Relaxed structures from a DFT study of As substituting for Si at the (114)[1-10] symmetric tilt grain boundary in C11b WSi2

They can include metastable forms and reference structures, such as a clean host or a free molecule. Learned potentials proposed many of the starting structures, and made any amorphous part.

A periodic cell (AsSi95W48), relaxed in r2SCAN with the first 24 atoms held:
144
Lattice="6.8128 -5.9878 0 6.8128 5.9878 0 0 0 24.0096" pbc="T T T"
Si 7.663 -3.423 0.211
Si 5.392 2.565 0.211
Si 9.934 2.565 0.211
W 2.41 -1.005 0.593
W 6.952 -1.005 0.593
W 11.494 -1.005 0.593
Si 2.732 1.498 1.086
Si 7.274 1.498 1.086
Si 11.815 1.498 1.086
Si 4.811 -1.777 1.706
Si 9.353 -1.777 1.706
Si 7.082 4.211 1.706
Si 1.899 0.114 22.129
Si 6.441 0.114 22.129
Si 10.982 0.114 22.129
Si 6.487 -2.533 22.416
Si 4.215 3.455 22.416
Si 8.757 3.455 22.416
W 6.388 -5.093 22.952
W 4.117 0.895 22.952
W 8.659 0.895 22.952
Si 4.546 -1.522 23.356
Si 9.088 -1.522 23.356
Si 6.817 4.466 23.356
W 7.208 -5.239 2.113
W 4.936 0.749 2.113
W 9.479 0.749 2.113
Si 7.108 -2.682 2.593
Si 4.837 3.306 2.593
Si 9.379 3.306 2.594
Si 2.622 -0.099 3.073
Si 7.164 -0.098 3.073
Si 11.706 -0.099 3.073
W 4.874 -3.523 3.567
W 9.416 -3.523 3.566
W 7.145 2.465 3.567
Si 4.888 -0.937 4.098
Si 9.431 -0.937 4.098
Si 7.16 5.05 4.099
Si 7.15 -4.374 4.546
Si 4.88 1.614 4.546
Si 9.421 1.614 4.546
W 2.62 -1.806 5.06
W 7.161 -1.806 5.057
W 4.891 4.182 5.058
Si 2.615 0.755 5.558
Si 7.158 0.757 5.56
Si 11.7 0.755 5.559
Si 4.888 -2.659 6.035
Si 9.43 -2.658 6.035
Si 7.159 3.331 6.039
W 0.348 -0.083 6.528
W 4.889 -0.084 6.527
W 9.433 -0.083 6.525
Si 7.16 -3.5 7.053
Si 4.891 2.488 7.052
Si 9.432 2.486 7.055
Si 2.614 -0.925 7.539
Si 7.159 -0.924 7.533
Si 11.701 -0.925 7.537
W 2.622 1.625 8.019
W 7.166 1.626 8.026
W 11.706 1.625 8.024
Si 4.874 -1.773 8.504
Si 9.417 -1.768 8.506
Si 7.147 4.22 8.515
Si 7.178 -5.223 8.975
Si 4.909 0.765 8.967
Si 9.457 0.765 8.969
W 7.125 -2.643 9.483
W 4.856 3.339 9.489
W 9.392 3.342 9.501
Si 2.646 -0.118 10.122
Si 7.2 -0.118 10.106
Si 11.744 -0.116 10.123
Si 4.876 -3.469 10.403
Si 9.414 -3.47 10.386
Si 7.135 2.532 10.413
W 4.971 -0.911 10.917
W 9.529 -0.91 10.931
W 7.245 5.093 10.945
Si 4.538 1.507 11.343
Si 9.055 1.485 11.346
Si 6.822 -4.454 11.355
Si 3.619 -2.575 12.156
Si 8.374 -2.579 12.245
Si 5.959 3.429 12.213
W 2.117 1.004 12.612
W 6.645 1.02 12.619
W 11.198 1.015 12.603
As 6.371 -1.529 13.02
Si 1.801 -1.5 13.107
Si 10.901 -1.49 13.091
Si 6.533 -4.263 13.728
Si 4.273 1.777 13.706
Si 8.802 1.78 13.708
W 4.141 -0.75 14.119
W 8.691 -0.746 14.129
W 6.414 5.23 14.13
Si 4.226 -3.309 14.599
Si 8.78 -3.313 14.621
Si 6.508 2.683 14.608
Si 1.916 0.095 15.091
Si 6.458 0.119 15.117
Si 10.999 0.099 15.085
W 6.479 -2.465 15.568
W 4.202 3.523 15.577
W 8.745 3.524 15.578
Si 6.46 -5.055 16.119
Si 4.187 0.938 16.109
Si 8.737 0.943 16.113
Si 4.202 -1.616 16.552
Si 8.744 -1.616 16.562
Si 6.471 4.371 16.563
W 8.73 -4.183 17.072
W 6.461 1.807 17.075
W 11.005 1.805 17.069
Si 1.925 -0.76 17.574
Si 6.466 -0.762 17.576
Si 11.009 -0.759 17.574
Si 6.465 -3.333 18.053
Si 4.194 2.655 18.052
Si 8.738 2.655 18.053
W 4.194 0.08 18.538
W 8.736 0.08 18.538
W 13.277 0.081 18.541
Si 4.194 -2.492 19.067
Si 8.736 -2.493 19.07
Si 6.465 3.496 19.071
Si 1.927 0.92 19.552
Si 6.468 0.921 19.551
Si 11.01 0.921 19.55
W 1.922 -1.63 20.035
W 6.464 -1.63 20.034
W 11.005 -1.63 20.035
Si 6.48 -4.224 20.526
Si 4.209 1.763 20.525
Si 8.751 1.764 20.525
Si 4.178 -0.768 20.985
Si 8.719 -0.768 20.985
Si 6.448 5.22 20.986
W 4.232 -3.347 21.503
W 8.774 -3.347 21.503
W 6.503 2.64 21.504

A periodic cell (AsSi95W48), relaxed in r2SCAN with the first 24 atoms held:
144
Lattice="6.8128 -5.9878 0 6.8128 5.9878 0 0 0 24.0096" pbc="T T T"
Si 7.663 -3.423 0.211
Si 5.392 2.565 0.211
Si 9.934 2.565 0.211
W 2.41 -1.005 0.593
W 6.952 -1.005 0.593
W 11.494 -1.005 0.593
Si 2.732 1.498 1.086
Si 7.274 1.498 1.086
Si 11.815 1.498 1.086
Si 4.811 -1.777 1.706
Si 9.353 -1.777 1.706
Si 7.082 4.211 1.706
Si 1.899 0.114 22.129
Si 6.441 0.114 22.129
Si 10.982 0.114 22.129
Si 6.487 -2.533 22.416
Si 4.215 3.455 22.416
Si 8.757 3.455 22.416
W 6.388 -5.093 22.952
W 4.117 0.895 22.952
W 8.659 0.895 22.952
Si 4.546 -1.522 23.356
Si 9.088 -1.522 23.356
Si 6.817 4.466 23.356
W 7.203 -5.239 2.114
W 4.933 0.749 2.115
W 9.475 0.749 2.115
Si 7.104 -2.683 2.59
Si 4.834 3.307 2.594
Si 9.375 3.306 2.594
Si 2.617 -0.098 3.072
Si 7.159 -0.097 3.073
Si 11.702 -0.098 3.073
W 4.868 -3.522 3.569
W 9.411 -3.522 3.569
W 7.139 2.467 3.572
Si 4.881 -0.935 4.099
Si 9.424 -0.936 4.099
Si 7.152 5.051 4.099
Si 7.143 -4.374 4.544
Si 4.872 1.616 4.547
Si 9.414 1.615 4.546
W 2.611 -1.804 5.061
W 7.153 -1.805 5.054
W 4.882 4.183 5.062
Si 2.604 0.758 5.559
Si 7.148 0.763 5.564
Si 11.691 0.758 5.56
Si 4.876 -2.656 6.035
Si 9.422 -2.656 6.036
Si 7.149 3.329 6.044
W 0.337 -0.083 6.529
W 4.88 -0.079 6.532
W 9.42 -0.079 6.531
Si 7.149 -3.502 7.047
Si 4.884 2.493 7.057
Si 9.414 2.491 7.056
Si 2.602 -0.922 7.535
Si 7.146 -0.944 7.498
Si 11.69 -0.922 7.537
W 2.601 1.63 8.024
W 7.149 1.624 8.038
W 11.698 1.631 8.023
Si 4.857 -1.768 8.51
Si 9.413 -1.769 8.508
Si 7.133 4.221 8.514
Si 7.162 -5.225 8.975
Si 4.837 0.78 8.966
Si 9.489 0.779 8.967
W 7.112 -2.651 9.472
W 4.846 3.345 9.492
W 9.386 3.346 9.488
Si 2.618 -0.116 10.114
Si 11.73 -0.113 10.117
As 7.17 -0.141 10.166
Si 4.861 -3.454 10.417
Si 9.397 -3.453 10.414
Si 7.146 2.579 10.436
W 4.92 -0.895 10.947
W 9.511 -0.889 10.944
W 7.217 5.102 10.948
Si 6.832 -4.439 11.354
Si 4.539 1.543 11.361
Si 9.122 1.557 11.365
Si 5.969 3.432 12.247
Si 3.714 -2.572 12.258
Si 8.28 -2.559 12.267
W 2.157 1.004 12.586
W 6.66 1.021 12.62
W 11.249 0.999 12.59
Si 1.811 -1.503 13.086
Si 6.359 -1.504 13.093
Si 10.894 -1.498 13.09
Si 6.558 -4.211 13.713
Si 4.29 1.771 13.722
Si 8.809 1.774 13.721
W 4.153 -0.754 14.128
W 8.7 -0.749 14.13
W 6.424 5.237 14.127
Si 4.256 -3.314 14.61
Si 8.802 -3.312 14.613
Si 6.525 2.683 14.613
Si 1.926 0.093 15.081
Si 6.469 0.097 15.087
Si 11.01 0.094 15.084
W 6.489 -2.467 15.573
W 4.215 3.522 15.581
W 8.76 3.521 15.579
Si 6.473 -5.054 16.111
Si 4.202 0.933 16.113
Si 8.744 0.935 16.114
Si 4.212 -1.618 16.561
Si 8.755 -1.617 16.561
Si 6.483 4.371 16.562
W 8.741 -4.186 17.069
W 6.471 1.803 17.073
W 11.013 1.803 17.069
Si 1.933 -0.761 17.573
Si 6.475 -0.761 17.574
Si 11.017 -0.76 17.573
Si 6.474 -3.335 18.051
Si 4.203 2.654 18.051
Si 8.745 2.654 18.052
W 4.202 0.079 18.54
W 8.743 0.08 18.54
W 13.285 0.08 18.54
Si 4.2 -2.493 19.068
Si 8.742 -2.494 19.068
Si 6.471 3.494 19.069
Si 1.933 0.92 19.55
Si 6.474 0.92 19.551
Si 11.016 0.92 19.55
W 1.927 -1.631 20.035
W 6.469 -1.631 20.034
W 11.01 -1.631 20.035
Si 6.484 -4.225 20.525
Si 4.213 1.763 20.525
Si 8.755 1.763 20.525
Si 4.181 -0.769 20.985
Si 8.723 -0.769 20.985
Si 6.452 5.219 20.985
W 4.235 -3.348 21.503
W 8.777 -3.348 21.503
W 6.505 2.64 21.504

A periodic cell (AsSi95W48), relaxed in r2SCAN with the first 24 atoms held:
144
Lattice="6.8128 -5.9878 0 6.8128 5.9878 0 0 0 24.0096" pbc="T T T"
Si 7.663 -3.423 0.211
Si 5.392 2.565 0.211
Si 9.934 2.565 0.211
W 2.41 -1.005 0.593
W 6.952 -1.005 0.593
W 11.494 -1.005 0.593
Si 2.732 1.498 1.086
Si 7.274 1.498 1.086
Si 11.815 1.498 1.086
Si 4.811 -1.777 1.706
Si 9.353 -1.777 1.706
Si 7.082 4.211 1.706
Si 1.899 0.114 22.129
Si 6.441 0.114 22.129
Si 10.982 0.114 22.129
Si 6.487 -2.533 22.416
Si 4.215 3.455 22.416
Si 8.757 3.455 22.416
W 6.388 -5.093 22.952
W 4.117 0.895 22.952
W 8.659 0.895 22.952
Si 4.546 -1.522 23.356
Si 9.088 -1.522 23.356
Si 6.817 4.466 23.356
W 7.21 -5.239 2.112
W 4.939 0.749 2.113
W 9.481 0.749 2.113
Si 7.11 -2.682 2.593
Si 4.839 3.306 2.593
Si 9.381 3.306 2.593
Si 2.625 -0.099 3.072
Si 7.167 -0.099 3.073
Si 11.709 -0.098 3.073
W 4.877 -3.523 3.567
W 9.419 -3.523 3.566
W 7.148 2.464 3.566
Si 4.892 -0.938 4.098
Si 9.435 -0.937 4.098
Si 7.164 5.049 4.095
Si 7.155 -4.374 4.544
Si 4.884 1.613 4.546
Si 9.425 1.614 4.546
W 2.624 -1.807 5.059
W 7.166 -1.806 5.058
W 4.896 4.182 5.057
Si 2.622 0.755 5.557
Si 7.162 0.756 5.56
Si 11.705 0.756 5.559
Si 4.893 -2.659 6.038
Si 9.437 -2.658 6.035
Si 7.165 3.328 6.037
W 0.355 -0.085 6.52
W 4.895 -0.085 6.527
W 9.438 -0.082 6.526
Si 7.167 -3.499 7.049
Si 4.897 2.488 7.051
Si 9.438 2.486 7.055
Si 2.625 -0.928 7.536
Si 7.166 -0.921 7.535
Si 11.707 -0.922 7.538
W 2.631 1.627 8.02
W 7.171 1.625 8.024
W 11.716 1.627 8.028
Si 4.879 -1.774 8.513
Si 9.428 -1.768 8.503
Si 7.152 4.212 8.508
Si 7.198 -5.245 8.935
Si 4.921 0.762 8.97
Si 9.463 0.764 8.972
W 7.133 -2.645 9.489
W 4.86 3.343 9.481
W 9.399 3.338 9.495
Si 2.669 -0.118 10.119
Si 7.203 -0.116 10.133
Si 11.756 -0.112 10.148
Si 4.879 -3.472 10.419
Si 9.424 -3.456 10.403
Si 7.127 2.531 10.41
W 4.984 -0.91 10.936
W 9.537 -0.908 10.931
W 7.269 5.077 10.936
Si 6.897 -4.477 11.236
Si 4.545 1.514 11.333
Si 9.04 1.497 11.338
Si 3.663 -2.563 12.187
Si 8.272 -2.541 12.213
Si 5.974 3.446 12.23
W 2.124 1.016 12.604
W 6.627 1.03 12.622
W 11.095 1.007 12.651
Si 1.806 -1.489 13.101
Si 6.364 -1.458 13.065
Si 10.892 -1.503 13.092
As 6.489 -4.219 13.639
Si 4.277 1.784 13.699
Si 8.784 1.778 13.707
W 4.146 -0.748 14.11
W 8.682 -0.749 14.116
W 6.406 5.236 14.138
Si 4.167 -3.289 14.629
Si 8.821 -3.297 14.614
Si 6.501 2.679 14.612
Si 1.92 0.09 15.09
Si 6.454 0.095 15.088
Si 10.987 0.095 15.101
W 6.466 -2.461 15.576
W 4.203 3.524 15.582
W 8.732 3.528 15.584
Si 6.453 -5.068 16.142
Si 4.188 0.938 16.105
Si 8.725 0.94 16.11
Si 4.201 -1.612 16.56
Si 8.731 -1.615 16.558
Si 6.465 4.369 16.568
W 8.724 -4.182 17.062
W 6.458 1.803 17.074
W 10.999 1.805 17.076
Si 1.92 -0.758 17.575
Si 6.462 -0.762 17.569
Si 11.001 -0.759 17.578
Si 6.461 -3.329 18.049
Si 4.191 2.654 18.052
Si 8.731 2.655 18.056
W 4.188 0.083 18.537
W 8.732 0.081 18.538
W 13.273 0.08 18.548
Si 4.19 -2.491 19.07
Si 8.733 -2.492 19.068
Si 6.461 3.495 19.071
Si 1.923 0.921 19.551
Si 6.465 0.92 19.551
Si 11.007 0.921 19.554
W 1.919 -1.63 20.036
W 6.461 -1.63 20.034
W 11.002 -1.631 20.036
Si 6.478 -4.223 20.526
Si 4.207 1.763 20.525
Si 8.748 1.764 20.526
Si 4.176 -0.767 20.984
Si 8.717 -0.768 20.985
Si 6.446 5.218 20.989
W 4.231 -3.347 21.504
W 8.773 -3.347 21.502
W 6.501 2.64 21.505

A periodic cell (AsSi95W48), relaxed in r2SCAN with the first 24 atoms held:
144
Lattice="6.8128 -5.9878 0 6.8128 5.9878 0 0 0 24.0096" pbc="T T T"
Si 7.663 -3.423 0.211
Si 5.392 2.565 0.211
Si 9.934 2.565 0.211
W 2.41 -1.005 0.593
W 6.952 -1.005 0.593
W 11.494 -1.005 0.593
Si 2.732 1.498 1.086
Si 7.274 1.498 1.086
Si 11.815 1.498 1.086
Si 4.811 -1.777 1.706
Si 9.353 -1.777 1.706
Si 7.082 4.211 1.706
Si 1.899 0.114 22.129
Si 6.441 0.114 22.129
Si 10.982 0.114 22.129
Si 6.487 -2.533 22.416
Si 4.215 3.455 22.416
Si 8.757 3.455 22.416
W 6.388 -5.093 22.952
W 4.117 0.895 22.952
W 8.659 0.895 22.952
Si 4.546 -1.522 23.356
Si 9.088 -1.522 23.356
Si 6.817 4.466 23.356
W 7.211 -5.241 2.112
W 4.941 0.747 2.113
W 9.482 0.747 2.113
Si 7.111 -2.685 2.592
Si 4.84 3.303 2.592
Si 9.382 3.303 2.592
Si 2.627 -0.103 3.07
Si 7.169 -0.102 3.072
Si 11.71 -0.102 3.072
W 4.879 -3.527 3.567
W 9.421 -3.527 3.564
W 7.15 2.461 3.566
Si 4.895 -0.943 4.097
Si 9.438 -0.942 4.098
Si 7.166 5.046 4.097
Si 7.157 -4.379 4.544
Si 4.887 1.608 4.544
Si 9.428 1.608 4.545
W 2.628 -1.813 5.057
W 7.17 -1.812 5.059
W 4.899 4.176 5.058
Si 2.625 0.745 5.551
Si 7.167 0.749 5.559
Si 11.708 0.75 5.559
Si 4.897 -2.666 6.036
Si 9.44 -2.667 6.032
Si 7.169 3.321 6.034
W 0.358 -0.091 6.524
W 4.901 -0.092 6.526
W 9.441 -0.092 6.528
Si 7.173 -3.513 7.048
Si 4.902 2.479 7.049
Si 9.443 2.478 7.051
Si 2.628 -0.935 7.537
Si 7.168 -0.936 7.537
Si 11.715 -0.933 7.536
W 2.635 1.611 8.008
W 7.176 1.614 8.024
W 11.726 1.618 8.027
Si 4.88 -1.781 8.506
Si 9.429 -1.778 8.503
Si 7.158 4.204 8.503
Si 7.204 -5.238 8.972
Si 4.927 0.751 8.969
Si 9.472 0.76 8.971
W 7.135 -2.663 9.497
W 4.862 3.33 9.484
W 9.404 3.329 9.48
Si 2.675 -0.136 10.14
Si 7.208 -0.109 10.119
Si 11.761 -0.132 10.126
Si 4.872 -3.457 10.415
Si 9.442 -3.507 10.351
Si 7.143 2.514 10.409
W 5.003 -0.923 10.934
W 9.55 -0.904 10.924
W 7.282 5.041 10.931
Si 9.064 1.494 11.34
Si 6.711 -4.593 11.365
Si 4.52 1.482 11.352
As 8.173 -2.532 12.133
Si 3.695 -2.55 12.218
Si 5.954 3.424 12.204
W 2.039 1.027 12.636
W 6.622 1.014 12.626
W 11.139 1.026 12.642
Si 1.808 -1.496 13.096
Si 6.311 -1.464 13.132
Si 10.911 -1.479 13.111
Si 6.499 -4.234 13.733
Si 4.227 1.8 13.701
Si 8.784 1.796 13.703
W 4.117 -0.726 14.118
W 8.692 -0.717 14.138
W 6.408 5.243 14.118
Si 4.211 -3.293 14.615
Si 8.753 -3.305 14.649
Si 6.489 2.689 14.608
Si 1.901 0.104 15.093
Si 6.449 0.116 15.095
Si 10.989 0.11 15.097
W 6.459 -2.452 15.567
W 4.189 3.531 15.58
W 8.729 3.532 15.58
Si 6.449 -5.045 16.117
Si 4.178 0.951 16.108
Si 8.724 0.951 16.109
Si 4.185 -1.603 16.556
Si 8.732 -1.6 16.561
Si 6.459 4.381 16.558
W 8.719 -4.176 17.08
W 6.45 1.813 17.072
W 10.997 1.815 17.077
Si 1.914 -0.753 17.575
Si 6.455 -0.752 17.574
Si 10.999 -0.752 17.576
Si 6.457 -3.327 18.056
Si 4.186 2.661 18.054
Si 8.728 2.662 18.053
W 4.186 0.087 18.539
W 8.727 0.087 18.541
W 13.27 0.086 18.542
Si 4.186 -2.486 19.069
Si 8.729 -2.486 19.071
Si 6.459 3.502 19.069
Si 1.92 0.924 19.554
Si 6.463 0.926 19.55
Si 11.004 0.926 19.552
W 1.917 -1.626 20.037
W 6.458 -1.626 20.035
W 11 -1.627 20.037
Si 6.475 -4.221 20.525
Si 4.205 1.767 20.525
Si 8.746 1.767 20.525
Si 4.174 -0.765 20.985
Si 8.716 -0.765 20.985
Si 6.445 5.222 20.986
W 4.229 -3.345 21.505
W 8.771 -3.345 21.506
W 6.5 2.642 21.505

A periodic cell (AsSi95W48), relaxed in r2SCAN with the first 24 atoms held:
144
Lattice="6.8128 -5.9878 0 6.8128 5.9878 0 0 0 24.0096" pbc="T T T"
Si 7.663 -3.423 0.211
Si 5.392 2.565 0.211
Si 9.934 2.565 0.211
W 2.41 -1.005 0.593
W 6.952 -1.005 0.593
W 11.494 -1.005 0.593
Si 2.732 1.498 1.086
Si 7.274 1.498 1.086
Si 11.815 1.498 1.086
Si 4.811 -1.777 1.706
Si 9.353 -1.777 1.706
Si 7.082 4.211 1.706
Si 1.899 0.114 22.129
Si 6.441 0.114 22.129
Si 10.982 0.114 22.129
Si 6.487 -2.533 22.416
Si 4.215 3.455 22.416
Si 8.757 3.455 22.416
W 6.388 -5.093 22.952
W 4.117 0.895 22.952
W 8.659 0.895 22.952
Si 4.546 -1.522 23.356
Si 9.088 -1.522 23.356
Si 6.817 4.466 23.356
W 7.202 -5.24 2.11
W 4.931 0.748 2.111
W 9.473 0.748 2.112
Si 7.103 -2.683 2.592
Si 4.832 3.305 2.592
Si 9.374 3.305 2.592
Si 2.615 -0.098 3.072
Si 7.157 -0.099 3.072
Si 11.698 -0.099 3.071
W 4.865 -3.524 3.567
W 9.407 -3.523 3.567
W 7.137 2.464 3.566
Si 4.878 -0.937 4.097
Si 9.419 -0.938 4.098
Si 7.149 5.048 4.093
Si 7.14 -4.375 4.542
Si 4.869 1.613 4.544
Si 9.41 1.613 4.544
W 2.607 -1.807 5.056
W 7.149 -1.807 5.055
W 4.877 4.18 5.056
Si 2.601 0.757 5.559
Si 7.143 0.755 5.557
Si 11.685 0.754 5.555
Si 4.873 -2.659 6.033
Si 9.415 -2.659 6.037
Si 7.143 3.327 6.034
W 0.33 -0.087 6.516
W 4.873 -0.084 6.525
W 9.417 -0.082 6.526
Si 7.143 -3.495 7.05
Si 4.872 2.485 7.052
Si 9.411 2.489 7.051
Si 2.598 -0.923 7.534
Si 7.14 -0.926 7.535
Si 11.678 -0.931 7.53
W 2.602 1.624 8.028
W 7.142 1.624 8.022
W 11.687 1.62 8.027
Si 4.854 -1.766 8.503
Si 9.391 -1.771 8.51
Si 7.122 4.209 8.505
Si 7.162 -5.248 8.928
Si 4.888 0.76 8.972
Si 9.421 0.765 8.969
W 7.102 -2.645 9.461
W 4.832 3.333 9.485
W 9.365 3.347 9.477
Si 2.636 -0.121 10.125
Si 7.175 -0.127 10.118
Si 11.696 -0.147 10.092
Si 4.791 -3.45 10.383
Si 9.405 -3.434 10.419
Si 7.121 2.519 10.409
W 4.96 -0.918 10.935
W 9.491 -0.889 10.944
W 7.215 5.086 10.929
Si 4.536 1.508 11.35
Si 9.085 1.539 11.35
As 6.807 -4.455 11.376
Si 5.971 3.418 12.226
Si 3.719 -2.566 12.258
Si 8.35 -2.528 12.328
W 2.137 1.018 12.618
W 6.675 1.002 12.598
W 11.211 1.005 12.61
Si 1.818 -1.505 13.077
Si 6.384 -1.508 13.073
Si 10.908 -1.493 13.09
Si 4.282 1.776 13.716
Si 8.82 1.787 13.71
Si 6.546 -4.222 13.775
W 4.173 -0.75 14.123
W 8.713 -0.736 14.143
W 6.438 5.237 14.128
Si 4.256 -3.304 14.613
Si 8.804 -3.31 14.636
Si 6.529 2.678 14.608
Si 1.94 0.09 15.088
Si 6.475 0.096 15.084
Si 11.018 0.097 15.092
W 6.492 -2.464 15.585
W 4.225 3.525 15.582
W 8.761 3.525 15.58
Si 6.48 -5.06 16.131
Si 4.211 0.937 16.112
Si 8.749 0.942 16.116
Si 4.216 -1.615 16.561
Si 8.76 -1.613 16.57
Si 6.489 4.37 16.563
W 8.749 -4.185 17.078
W 6.476 1.804 17.073
W 11.019 1.806 17.074
Si 1.938 -0.76 17.575
Si 6.48 -0.757 17.576
Si 11.022 -0.759 17.577
Si 6.479 -3.331 18.055
Si 4.208 2.655 18.054
Si 8.749 2.656 18.053
W 4.205 0.081 18.541
W 8.747 0.081 18.543
W 13.289 0.08 18.544
Si 4.204 -2.492 19.07
Si 8.746 -2.492 19.072
Si 6.474 3.495 19.07
Si 1.937 0.92 19.554
Si 6.477 0.921 19.552
Si 11.019 0.921 19.552
W 1.929 -1.63 20.037
W 6.471 -1.63 20.037
W 11.013 -1.63 20.037
Si 6.485 -4.224 20.527
Si 4.215 1.764 20.526
Si 8.756 1.764 20.526
Si 4.183 -0.768 20.985
Si 8.724 -0.768 20.986
Si 6.453 5.219 20.987
W 4.236 -3.347 21.505
W 8.778 -3.348 21.505
W 6.506 2.64 21.504

A periodic cell (AsSi95W48), relaxed in r2SCAN with the first 24 atoms held:
144
Lattice="6.8128 -5.9878 0 6.8128 5.9878 0 0 0 24.0096" pbc="T T T"
Si 7.663 -3.423 0.211
Si 5.392 2.565 0.211
Si 9.934 2.565 0.211
W 2.41 -1.005 0.593
W 6.952 -1.005 0.593
W 11.494 -1.005 0.593
Si 2.732 1.498 1.086
Si 7.274 1.498 1.086
Si 11.815 1.498 1.086
Si 4.811 -1.777 1.706
Si 9.353 -1.777 1.706
Si 7.082 4.211 1.706
Si 1.899 0.114 22.129
Si 6.441 0.114 22.129
Si 10.982 0.114 22.129
Si 6.487 -2.533 22.416
Si 4.215 3.455 22.416
Si 8.757 3.455 22.416
W 6.388 -5.093 22.952
W 4.117 0.895 22.952
W 8.659 0.895 22.952
Si 4.546 -1.522 23.356
Si 9.088 -1.522 23.356
Si 6.817 4.466 23.356
W 7.204 -5.239 2.116
W 4.933 0.749 2.116
W 9.475 0.75 2.117
Si 7.105 -2.681 2.592
Si 4.835 3.306 2.592
Si 9.376 3.306 2.593
Si 2.619 -0.099 3.071
Si 7.16 -0.098 3.072
Si 11.703 -0.097 3.072
W 4.872 -3.521 3.572
W 9.411 -3.524 3.564
W 7.139 2.467 3.572
Si 4.882 -0.936 4.099
Si 9.425 -0.93 4.1
Si 7.156 5.051 4.099
Si 7.143 -4.374 4.545
Si 4.875 1.614 4.545
Si 9.416 1.615 4.549
W 2.614 -1.804 5.063
W 7.157 -1.804 5.066
W 4.883 4.183 5.066
Si 2.609 0.751 5.559
Si 7.155 0.76 5.561
Si 11.688 0.76 5.561
Si 4.879 -2.658 6.04
Si 9.423 -2.684 5.989
Si 7.154 3.33 6.04
W 0.348 -0.081 6.53
W 4.875 -0.081 6.529
W 9.425 -0.073 6.524
Si 7.144 -3.505 7.055
Si 4.888 2.484 7.057
Si 9.423 2.49 7.054
Si 2.608 -0.927 7.543
Si 7.094 -0.91 7.526
Si 11.747 -0.912 7.526
W 2.613 1.627 8.031
W 7.158 1.623 8.033
W 11.694 1.622 8.032
Si 4.86 -1.771 8.522
As 9.406 -1.766 8.522
Si 7.145 4.217 8.523
Si 7.171 -5.224 8.981
Si 4.898 0.763 8.982
Si 9.442 0.824 8.999
W 7.114 -2.648 9.489
W 4.847 3.339 9.491
W 9.387 3.345 9.496
Si 2.644 -0.125 10.138
Si 7.178 -0.114 10.149
Si 11.735 -0.115 10.145
Si 4.86 -3.461 10.423
Si 7.135 2.53 10.425
Si 9.396 -3.509 10.468
W 4.962 -0.906 10.944
W 9.512 -0.907 10.946
W 7.234 5.086 10.945
Si 6.808 -4.466 11.36
Si 4.555 1.516 11.358
Si 9.071 1.511 11.372
Si 3.694 -2.566 12.233
Si 5.977 3.427 12.242
Si 8.247 -2.557 12.252
W 2.12 1.005 12.612
W 6.659 1.01 12.615
W 11.205 1.007 12.607
Si 1.813 -1.501 13.095
Si 6.353 -1.499 13.092
Si 10.898 -1.5 13.091
Si 6.541 -4.211 13.716
Si 4.271 1.777 13.717
Si 8.809 1.778 13.723
W 4.152 -0.748 14.124
W 8.696 -0.748 14.125
W 6.423 5.24 14.126
Si 4.246 -3.306 14.609
Si 8.789 -3.308 14.614
Si 6.517 2.682 14.614
Si 1.923 0.095 15.09
Si 6.465 0.096 15.088
Si 11.007 0.096 15.087
W 6.482 -2.465 15.579
W 4.21 3.522 15.579
W 8.753 3.522 15.581
Si 6.469 -5.051 16.112
Si 4.198 0.936 16.112
Si 8.74 0.936 16.113
Si 4.208 -1.615 16.559
Si 8.749 -1.615 16.56
Si 6.478 4.373 16.561
W 8.738 -4.184 17.072
W 6.467 1.804 17.073
W 11.009 1.804 17.071
Si 1.93 -0.76 17.574
Si 6.472 -0.76 17.574
Si 11.013 -0.759 17.573
Si 6.471 -3.333 18.052
Si 4.2 2.655 18.052
Si 8.742 2.655 18.052
W 4.198 0.08 18.54
W 8.74 0.08 18.54
W 13.282 0.08 18.54
Si 4.198 -2.492 19.068
Si 8.74 -2.492 19.068
Si 6.468 3.495 19.069
Si 1.93 0.921 19.551
Si 6.472 0.921 19.551
Si 11.014 0.921 19.55
W 1.924 -1.631 20.036
W 6.467 -1.631 20.036
W 11.008 -1.631 20.036
Si 6.482 -4.224 20.525
Si 4.211 1.764 20.525
Si 8.753 1.764 20.525
Si 4.18 -0.768 20.985
Si 8.721 -0.768 20.985
Si 6.45 5.22 20.985
W 4.234 -3.348 21.505
W 8.775 -3.348 21.504
W 6.504 2.64 21.505
